Relaxed point defects in CuAlI4 (I-4)

Each is one defect in a periodic cell, named by the atoms that it adds and removes. Nearby atoms may have rearranged, and its site needn't be the most stable one. Unless it was free, the lattice is the bulk crystal's, which may come from another functional.

Cu in place of one I atom (Al8Cu9I31, charge +2), relaxed in r2SCAN+rVV10:
48
Lattice="-12.1703 0 0 0 -12.1703 0 -6.0852 -6.0852 11.4528" pbc="T T T"
I -1.467 -7.605 1.24
I -10.589 -4.451 1.328
I -1.57 -1.542 1.35
I -4.503 -10.572 1.377
I -7.547 -7.612 1.362
I -4.518 -4.486 1.369
I -7.546 -1.521 1.379
Al -6.037 -9.093 2.79
Al -12.108 -3.071 2.806
Al -6.032 -3.004 2.797
Cu -12.564 -12.601 3.296
Al -12.554 -8.454 3.284
I -10.542 -13.723 4.249
I -7.525 -10.601 4.225
I -10.477 -7.536 4.222
I -4.538 -7.542 4.204
I -13.607 -4.526 4.247
I -7.516 -4.543 4.229
I -4.572 -13.667 4.262
I -13.588 -10.503 4.34
Cu -15.188 -15.166 5.698
Cu -9.014 -9.16 5.77
Cu -3.288 -8.863 5.985
Cu -8.81 -3.212 5.97
I -13.629 -13.61 7.075
I -7.519 -13.536 7.114
I -4.562 -10.73 7.108
I -10.619 -10.647 7.115
I -13.615 -7.532 7.147
I -7.56 -7.497 7.099
I -4.52 -4.595 7.084
I -10.639 -4.547 7.135
Al -15.145 -12.151 8.549
Al -9.117 -6.054 8.534
Al -15.153 -5.997 8.547
Al -9.098 -12.12 8.554
I -7.583 -16.699 9.945
I -13.71 -16.685 10.019
I -16.626 -13.676 9.985
I -10.533 -13.657 9.989
I -13.679 -10.628 9.965
I -7.617 -10.576 9.967
I -16.51 -7.649 9.991
I -10.551 -7.564 9.999
Cu -6.387 -6.541 10.847
Cu -18.15 -12.053 11.295
Cu -12.131 -18.213 11.409
Cu -12.117 -12.137 11.396

Cu in place of one I atom (Al8Cu9I31, charge -2), loosely relaxed in r2SCAN+rVV10:
48
Lattice="-12.1703 0 0 0 -12.1703 0 -6.0852 -6.0852 11.4528" pbc="T T T"
Cu -6.069 -6.131 0.041
Cu -0.146 -6.013 0.088
Cu -6.082 -0.043 0.063
Cu -10.963 -10.075 0.361
I -1.334 -1.464 1.33
I -7.582 -1.637 1.448
I -4.554 -10.664 1.488
I -7.559 -7.698 1.473
I -1.653 -7.456 1.548
I -4.54 -4.581 1.494
I -10.672 -4.494 1.456
Al -11.919 -9.22 2.35
Al -6.066 -9.187 2.931
Al -6.052 -3.078 2.91
Al -12.165 -2.989 2.879
I -13.449 -10.674 4.036
I -10.693 -7.643 4.153
I -4.552 -13.753 4.326
I -10.636 -13.68 4.318
I -7.655 -10.707 4.255
I -7.525 -4.59 4.349
I -13.624 -4.478 4.358
I -4.592 -7.801 4.46
Cu -9.224 -9.108 5.631
Cu -14.81 -9.231 5.655
Cu -9.128 -3.083 5.753
Cu -15.222 -15.256 5.897
I -4.387 -10.845 7.07
I -10.68 -10.677 7.14
I -13.601 -7.605 7.08
I -7.687 -7.585 7.115
I -10.706 -4.655 7.074
I -7.616 -13.689 7.2
I -13.642 -13.737 7.283
I -4.584 -4.573 7.34
Al -9.253 -6.159 8.543
Al -9.141 -12.135 8.555
Al -15.193 -12.255 8.67
I -16.588 -7.817 9.789
Al -16.15 -17.356 9.9
I -7.608 -10.604 9.914
I -13.567 -16.799 9.978
I -7.827 -16.833 10.03
I -10.565 -13.67 10.033
I -10.65 -7.683 10.044
I -13.723 -10.71 10.09
I -16.721 -13.675 10.242
Cu -18.032 -6.099 11.152

Cu in place of one I atom (Al8Cu9I31, charge +1, atomic moments summing to 0.6 μB), relaxed in r2SCAN+rVV10:
48
Lattice="-12.1703 0 0 0 -12.1703 0 -6.0852 -6.0852 11.4528" pbc="T T T"
Cu -6.024 -12.089 0.002
I -1.464 -7.646 1.276
I -10.58 -4.516 1.312
I -1.62 -1.722 1.276
I -4.504 -10.556 1.44
I -7.575 -7.604 1.351
I -4.516 -4.537 1.39
I -7.504 -1.54 1.408
Al -6.093 -9.093 2.803
Al -12.101 -3.165 2.791
Al -6.003 -3.037 2.827
Cu -12.591 -12.825 3.202
Al -13.118 -7.996 3.802
I -10.584 -7.531 4.143
I -10.521 -13.813 4.233
I -13.453 -10.682 4.179
I -7.597 -10.577 4.229
I -7.509 -4.566 4.244
I -4.533 -13.694 4.28
I -4.663 -7.522 4.255
I -13.609 -4.584 4.277
Cu -14.88 -8.728 5.476
Cu -15.177 -15.195 5.735
Cu -9.163 -9.059 5.682
Cu -8.851 -3.179 5.92
I -4.289 -10.514 6.944
I -13.609 -13.672 7.122
I -7.523 -13.519 7.07
I -10.637 -10.657 7.078
I -7.604 -7.517 7.118
I -4.503 -4.633 7.129
I -10.624 -4.52 7.176
I -13.513 -7.478 7.313
Al -15.126 -12.085 8.465
Al -9.103 -12.101 8.519
Al -15.13 -5.99 8.634
Al -9.105 -6.044 8.554
I -16.655 -13.573 9.89
I -7.583 -10.579 9.892
I -7.585 -16.714 10.004
I -10.519 -13.656 9.959
I -13.644 -10.637 9.966
I -10.548 -7.543 10.036
I -13.743 -16.646 10.126
I -16.499 -7.646 10.053
Cu -6.428 -6.597 10.861
Cu -12.104 -12.172 11.386
Cu -6.076 -12.112 11.366

Cu in place of one I atom (Al8Cu9I31, charge -1, atomic moments summing to 0.6 μB), loosely relaxed in r2SCAN+rVV10:
48
Lattice="-12.1703 0 0 0 -12.1703 0 -6.0852 -6.0852 11.4528" pbc="T T T"
Cu -6.069 -6.121 0.051
Cu -0.134 -6.009 0.076
Cu -6.098 -0.063 0.062
Cu -10.91 -9.951 0.334
I -1.323 -1.472 1.309
I -4.573 -10.662 1.458
I -7.573 -7.683 1.484
I -1.617 -7.56 1.468
I -4.53 -4.573 1.488
I -10.674 -4.52 1.472
I -7.582 -1.648 1.467
Al -12.001 -9.29 2.389
Al -6.068 -9.184 2.918
Al -6.047 -3.091 2.921
Al -12.165 -3.004 2.887
I -13.491 -10.714 4.018
I -10.723 -7.757 4.108
I -4.554 -13.752 4.339
I -10.643 -13.691 4.32
I -7.619 -10.72 4.265
I -13.654 -4.497 4.334
I -4.566 -7.789 4.417
I -7.527 -4.599 4.355
Cu -9.199 -9.157 5.632
Cu -14.84 -9.253 5.679
Cu -9.128 -3.086 5.757
Cu -15.221 -15.244 5.899
I -4.375 -10.806 7.081
I -10.688 -10.691 7.143
I -13.604 -7.626 7.074
I -7.688 -7.598 7.101
I -10.71 -4.666 7.076
I -7.625 -13.684 7.197
I -13.623 -13.735 7.264
I -4.603 -4.559 7.348
Al -9.243 -6.165 8.534
Al -15.137 -12.224 8.643
Al -9.148 -12.143 8.563
Al -16.143 -17.327 9.836
I -7.616 -10.606 9.932
I -16.561 -7.722 9.907
I -13.623 -16.767 10.033
I -7.807 -16.821 10.023
I -10.577 -13.674 10.042
I -10.655 -7.667 10.039
I -13.716 -10.69 10.095
I -16.719 -13.639 10.181
Cu -17.995 -5.995 11.271

Cu in place of one Al atom (Al7Cu9I32, charge -2), relaxed in r2SCAN+rVV10:
48
Lattice="-12.1703 0 0 0 -12.1703 0 -6.0852 -6.0852 11.4528" pbc="T T T"
Cu -6.077 -12.147 0.015
Cu -6.09 -6.107 0.017
Cu -12.054 -12.134 0.058
Cu -0.123 -6.123 0.064
I -10.6 -10.619 1.424
I -4.565 -10.585 1.43
I -7.606 -7.665 1.427
I -1.587 -7.632 1.423
I -10.678 -4.509 1.396
I -1.492 -1.58 1.387
I -7.602 -1.537 1.445
I -4.569 -4.545 1.456
Al -12.169 -3.039 2.846
Cu -12.182 -9.131 2.86
Al -6.089 -9.128 2.88
Al -6.088 -3.039 2.859
I -10.713 -13.685 4.295
I -4.59 -13.699 4.279
I -13.663 -10.712 4.306
I -7.556 -10.615 4.336
I -4.628 -7.637 4.336
I -10.687 -7.546 4.297
I -13.62 -4.56 4.307
I -7.575 -4.553 4.286
Cu -9.149 -15.198 5.702
Cu -3.01 -9.249 5.657
Cu -9.177 -9 5.661
Cu -15.19 -3.048 5.705
I -10.627 -10.693 7.078
I -13.722 -7.561 7.075
I -13.722 -13.655 7.183
I -7.625 -13.667 7.169
I -4.581 -10.704 7.196
I -7.599 -7.548 7.195
I -10.621 -4.587 7.174
I -4.55 -4.586 7.156
Al -15.246 -12.184 8.619
Al -9.148 -12.135 8.567
Al -15.197 -6.115 8.56
Al -9.104 -6.064 8.612
I -13.729 -16.761 9.998
I -10.613 -13.666 10.002
I -13.713 -10.661 10.017
I -7.659 -10.633 9.983
I -16.676 -7.621 9.984
I -10.626 -7.594 10.016
I -7.659 -16.763 10.099
I -16.679 -13.663 10.113

Cu in place of one Al atom (Al7Cu9I32, charge -1, atomic moments summing to 0.8 μB), relaxed in r2SCAN+rVV10:
48
Lattice="-12.1703 0 0 0 -12.1703 0 -6.0852 -6.0852 11.4528" pbc="T T T"
Cu -6.085 -12.156 0.007
Cu -6.087 -6.098 0.012
Cu -12.054 -12.13 0.086
Cu -0.114 -6.106 0.079
I -4.571 -10.589 1.416
I -7.6 -7.665 1.422
I -10.667 -4.5 1.398
I -4.577 -4.53 1.446
I -1.497 -1.59 1.382
I -7.604 -1.545 1.44
I -10.609 -10.649 1.519
I -1.59 -7.596 1.476
Cu -12.192 -9.117 2.854
Al -6.083 -9.129 2.871
Al -12.17 -3.042 2.855
Al -6.089 -3.036 2.864
I -13.693 -10.711 4.227
I -10.664 -7.56 4.232
I -10.711 -13.701 4.311
I -4.595 -13.693 4.282
I -7.53 -10.627 4.346
I -4.619 -7.628 4.326
I -13.63 -4.559 4.308
I -7.567 -4.557 4.292
Cu -3.009 -9.246 5.637
Cu -9.163 -9.014 5.637
Cu -15.2 -3.04 5.707
Cu -9.143 -3.045 5.714
I -10.631 -10.674 7.088
I -13.716 -7.579 7.094
I -4.551 -4.595 7.145
I -13.72 -13.65 7.178
I -7.627 -13.661 7.158
I -4.555 -10.693 7.175
I -7.611 -7.551 7.175
I -10.63 -4.616 7.163
Al -15.237 -12.185 8.623
Al -9.149 -12.142 8.561
Al -15.199 -6.102 8.557
Al -9.107 -6.069 8.617
I -13.747 -16.755 10.017
I -10.607 -13.666 10.007
I -13.73 -10.66 10.032
I -7.657 -10.643 9.991
I -16.681 -7.595 10.01
I -10.612 -7.594 10.03
I -7.64 -16.754 10.086
I -16.706 -13.666 10.094

Al in place of one I atom (Al9Cu8I31, charge +2), relaxed in r2SCAN+rVV10:
48
Lattice="-12.1703 0 0 0 -12.1703 0 -6.0852 -6.0852 11.4528" pbc="T T T"
Cu -5.999 -6.055 0.007
I -1.506 -7.699 1.308
I -10.715 -4.507 1.339
I -4.506 -10.584 1.422
I -7.526 -7.628 1.4
I -7.48 -1.546 1.42
I -1.689 -1.501 1.435
I -4.478 -4.502 1.45
Al -11.917 -11.701 2.138
Al -12.268 -9.161 2.81
Al -12.255 -3.142 2.775
Al -6.026 -9.098 2.85
Al -6.009 -3.031 2.878
I -10.763 -13.442 3.88
I -10.599 -7.77 4.093
I -7.583 -4.574 4.208
I -7.482 -10.655 4.265
I -4.565 -7.561 4.291
I -4.592 -13.688 4.37
I -13.758 -10.567 4.4
I -13.609 -4.529 4.368
Cu -9.073 -9.189 5.697
Cu -15.214 -15.176 5.814
Cu -3.175 -9.003 5.892
Cu -8.651 -3.348 6.134
I -7.553 -13.501 7.103
I -10.659 -10.662 7.106
I -7.596 -7.558 7.102
I -10.631 -4.577 7.105
I -13.642 -13.628 7.168
I -13.687 -7.55 7.239
I -4.555 -4.616 7.179
I -4.553 -10.669 7.253
Al -9.145 -6.12 8.521
Al -15.146 -12.156 8.635
Al -9.154 -12.12 8.57
Al -15.146 -5.972 8.639
I -7.669 -16.691 9.948
I -16.629 -13.705 10.044
I -10.568 -13.672 10.002
I -7.651 -10.605 9.99
I -10.594 -7.597 9.995
I -13.682 -16.651 10.075
I -13.685 -10.634 10.069
I -16.528 -7.498 10.255
Cu -6.293 -6.231 11.192
Cu -6.108 -12.186 11.326
Cu -12.104 -18.206 11.433

Al in place of one I atom (Al9Cu8I31, charge -2), loosely relaxed in r2SCAN+rVV10:
48
Lattice="-12.1703 0 0 0 -12.1703 0 -6.0852 -6.0852 11.4528" pbc="T T T"
Cu -5.967 -6.184 0.086
Cu -12.118 -6.088 0.075
Cu -6.399 -11.971 0.151
Al -10.599 -11.147 1.299
I -1.534 -1.654 1.276
I -10.606 -4.44 1.404
I -4.645 -10.562 1.494
I -1.201 -7.805 1.5
I -7.634 -7.713 1.472
I -4.288 -4.935 1.508
I -8.372 -12.75 1.61
Al -6.143 -2.884 2.155
Al -12.226 -3.049 2.808
Al -11.576 -9.285 2.859
Al -6.091 -9.084 2.983
I -4.565 -13.705 4.143
I -7.545 -4.469 4.162
I -13.441 -10.613 4.273
I -13.618 -4.577 4.295
I -10.874 -13.705 4.372
I -4.563 -7.634 4.403
I -10.588 -7.451 4.434
I -7.463 -10.494 4.609
Cu -9.136 -3.101 5.581
Cu -3.082 -2.985 5.601
Cu -15.055 -9.18 5.678
Cu -9.195 -9.033 5.863
I -4.625 -4.576 7.029
I -13.664 -13.701 7.144
I -7.635 -13.698 7.08
I -4.385 -10.783 7.098
I -13.665 -7.498 7.121
I -10.655 -10.716 7.231
I -10.701 -4.55 7.162
I -7.769 -7.543 7.409
Al -15.314 -6.076 8.476
Al -9.106 -12.253 8.585
Al -15.094 -12.208 8.624
Al -9.343 -6.035 8.736
I -16.73 -7.755 9.747
I -13.92 -16.637 9.898
I -10.569 -13.794 9.995
I -16.665 -13.677 10.028
I -7.6 -10.757 9.995
I -7.741 -16.794 10.127
I -13.646 -10.724 10.14
I -10.894 -7.473 10.228
Cu -18.141 -6.147 11.343

Al in place of one I atom (Al9Cu8I31, charge +1, atomic moments summing to 0.5 μB), relaxed in r2SCAN+rVV10:
48
Lattice="-12.1703 0 0 0 -12.1703 0 -6.0852 -6.0852 11.4528" pbc="T T T"
I -1.731 -1.605 1.301
I -4.55 -10.589 1.429
I -1.422 -7.717 1.437
I -7.608 -7.647 1.393
I -10.691 -4.462 1.381
I -7.527 -1.578 1.387
I -4.534 -4.553 1.452
Al -11.349 -11.426 1.847
Al -12.272 -2.993 2.711
Al -6.09 -9.109 2.839
Al -6.039 -3.044 2.861
Al -12.103 -9.163 2.965
I -10.795 -13.332 3.862
I -7.617 -10.63 4.227
I -7.597 -4.574 4.223
I -4.609 -13.693 4.33
I -10.64 -7.583 4.326
I -4.654 -7.594 4.308
I -13.748 -10.568 4.397
I -13.537 -4.451 4.353
Cu -9.105 -9.126 5.745
Cu -15.205 -15.182 5.76
Cu -3.135 -9.05 5.812
Cu -8.653 -3.345 6.149
I -7.539 -13.514 7.121
I -10.65 -10.691 7.138
I -13.689 -7.504 7.14
I -4.558 -4.593 7.143
I -13.676 -13.635 7.184
I -4.567 -10.682 7.206
I -7.572 -7.575 7.167
I -10.609 -4.564 7.173
Al -15.185 -12.153 8.623
Al -9.151 -12.156 8.598
Al -9.109 -6.112 8.577
Al -15.202 -6.044 8.585
I -7.599 -16.764 10.009
I -10.564 -13.708 10.038
I -7.668 -10.661 10.035
I -13.69 -10.642 10.038
I -16.606 -7.674 10.002
I -10.649 -7.588 9.968
I -13.817 -16.717 10.116
I -16.661 -13.68 10.059
Cu -6.15 -6.308 11.31
Cu -12.135 -18.209 11.434
Cu -12.138 -12.183 11.446
Cu -6.101 -12.178 11.443

Al in place of one I atom (Al9Cu8I31, charge -1, atomic moments summing to 0.3 μB), relaxed in r2SCAN+rVV10:
48
Lattice="-12.1703 0 0 0 -12.1703 0 -6.0852 -6.0852 11.4528" pbc="T T T"
Cu -6.153 -12.147 0.031
Cu -0.056 -6.061 0.029
Cu -11.875 -0.092 0.06
I -1.531 -1.633 1.33
I -4.624 -10.567 1.427
I -7.645 -7.661 1.422
I -4.587 -4.553 1.423
I -10.65 -4.483 1.41
Al -10.536 -11.003 1.452
I -1.498 -7.57 1.494
I -7.635 -1.563 1.465
Al -11.833 -9.146 2.68
Al -12.199 -3.023 2.826
Al -6.127 -9.112 2.894
Al -6.09 -3.051 2.851
I -13.544 -10.57 4.235
I -10.736 -13.651 4.279
I -4.591 -13.707 4.266
I -4.634 -7.608 4.318
I -13.634 -4.543 4.308
I -7.57 -4.538 4.326
I -7.574 -10.598 4.382
I -10.704 -7.449 4.393
Cu -15.141 -9.149 5.644
Cu -9.168 -15.174 5.706
Cu -9.182 -9.012 5.721
Cu -3.049 -3.049 5.714
I -4.501 -10.775 7.051
I -10.648 -10.669 7.148
I -13.7 -7.516 7.098
I -4.58 -4.606 7.135
I -13.681 -13.714 7.199
I -7.63 -13.64 7.158
I -7.67 -7.495 7.19
I -10.685 -4.495 7.221
Al -15.212 -12.204 8.58
Al -9.139 -12.14 8.588
Al -15.288 -6.161 8.567
Al -9.145 -5.983 8.642
I -16.75 -7.813 9.806
I -16.722 -13.669 10.048
I -13.733 -10.669 10.003
I -7.648 -10.619 9.988
I -10.67 -7.532 10.027
I -13.907 -16.786 10.095
I -7.582 -16.83 10.148
I -10.565 -13.673 10.066
Cu -12.198 -12.194 11.447

Al in place of one Cu atom (Al9Cu7I32, charge +2), loosely relaxed in r2SCAN+rVV10:
48
Lattice="-12.1703 0 0 0 -12.1703 0 -6.0852 -6.0852 11.4528" pbc="T T T"
Cu -6.082 -12.167 0.027
I -10.694 -10.636 1.425
I -4.561 -10.597 1.422
I -7.596 -7.651 1.419
I -1.549 -7.654 1.385
I -10.631 -4.524 1.386
I -4.576 -4.508 1.417
I -7.606 -1.564 1.415
I -1.478 -1.543 1.423
Al -6.083 -9.12 2.862
Al -6.091 -3.045 2.862
Al -12.305 -9.032 2.956
Al -12.038 -3.139 2.957
I -10.688 -13.687 4.34
I -4.611 -13.67 4.269
I -7.559 -10.665 4.276
I -13.652 -10.65 4.347
I -10.653 -7.627 4.252
I -4.601 -7.612 4.298
I -13.685 -4.551 4.253
I -7.564 -4.562 4.302
Cu -9.075 -15.201 5.731
Cu -3.053 -15.159 5.702
Cu -9.123 -9.184 5.712
Cu -3.096 -9.136 5.743
I -7.607 -7.572 7.108
I -4.563 -4.598 7.105
I -13.697 -13.657 7.154
I -7.588 -13.647 7.181
I -10.648 -10.683 7.156
I -4.584 -10.697 7.174
I -13.708 -7.61 7.209
I -10.635 -4.561 7.192
Al -9.226 -6.213 8.489
Al -15.118 -5.952 8.495
Al -15.212 -12.175 8.588
Al -9.132 -12.165 8.588
I -7.63 -16.774 10.024
I -16.686 -13.695 10.036
I -10.597 -13.681 10.031
I -13.745 -10.66 10.029
I -7.653 -10.648 10.031
I -16.713 -7.57 10.028
I -13.74 -16.713 10.07
I -10.597 -7.626 10.07
Cu -12.17 -12.17 11.447
Cu -6.092 -12.177 11.423
Al -6.087 -6.087 11.445

Al in place of one Cu atom (Al9Cu7I32, charge +1, atomic moments summing to 0.6 μB), relaxed in r2SCAN+rVV10:
48
Lattice="-12.1703 0 0 0 -12.1703 0 -6.0852 -6.0852 11.4528" pbc="T T T"
Cu -6.086 -12.167 0.018
Al -12.155 -0.04 0.023
I -4.576 -10.601 1.438
I -7.594 -7.643 1.428
I -1.511 -7.635 1.416
I -10.672 -4.515 1.417
I -4.589 -4.524 1.431
I -7.604 -1.556 1.436
I -10.541 -10.451 1.503
I -1.675 -1.701 1.529
Al -6.084 -9.113 2.875
Al -12.185 -9.02 2.935
Al -12.177 -3.136 2.937
Al -6.097 -3.048 2.874
I -10.738 -13.703 4.289
I -4.641 -13.706 4.335
I -13.614 -10.638 4.281
I -7.538 -10.63 4.334
I -10.659 -7.552 4.336
I -4.597 -7.606 4.303
I -13.682 -4.624 4.34
I -7.576 -4.565 4.303
Cu -3.052 -15.211 5.727
Cu -9.119 -9.127 5.737
Cu -3.037 -9.137 5.707
Cu -9.131 -3.031 5.706
I -13.692 -13.662 7.147
I -7.629 -13.633 7.13
I -10.651 -10.679 7.145
I -4.542 -10.714 7.111
I -13.629 -7.606 7.115
I -10.689 -4.557 7.141
I -4.551 -4.64 7.148
I -7.614 -7.531 7.162
Al -15.11 -6.076 8.496
Al -9.214 -6.098 8.522
Al -15.204 -12.175 8.573
Al -9.142 -12.163 8.576
I -16.552 -7.727 9.904
I -13.734 -16.751 10.026
I -7.746 -16.648 9.961
I -16.689 -13.682 10.014
I -10.605 -13.678 10.025
I -13.731 -10.669 10.02
I -7.651 -10.654 10.008
I -10.605 -7.593 10.037
Cu -6.087 -12.169 11.427
Cu -12.171 -12.174 11.45
